Relaxed crystal structures

Pd3P (I-4), relaxed in r2SCAN:
{"group": "I-4", "cell": {"a": 9.827, "c": 4.744}, "sites": [["Pd", "8g", 0.0267, 0.1359, 0.2353], ["Pd", "8g", 0.0836, 0.6098, 0.0082], ["Pd", "8g", 0.1757, 0.717, 0.5121], ["P", "8g", 0.0354, 0.2207, 0.7391]]}

Pd3P (Pnma), relaxed in PBEsol:
{"group": "Pnma", "cell": {"a": 6.021, "b": 7.385, "c": 5.131}, "sites": [["Pd", "4c", 0.0268, 0.25, 0.1265], ["Pd", "8d", 0.1746, 0.062, 0.661], ["P", "4c", 0.3812, 0.25, 0.9572]]}
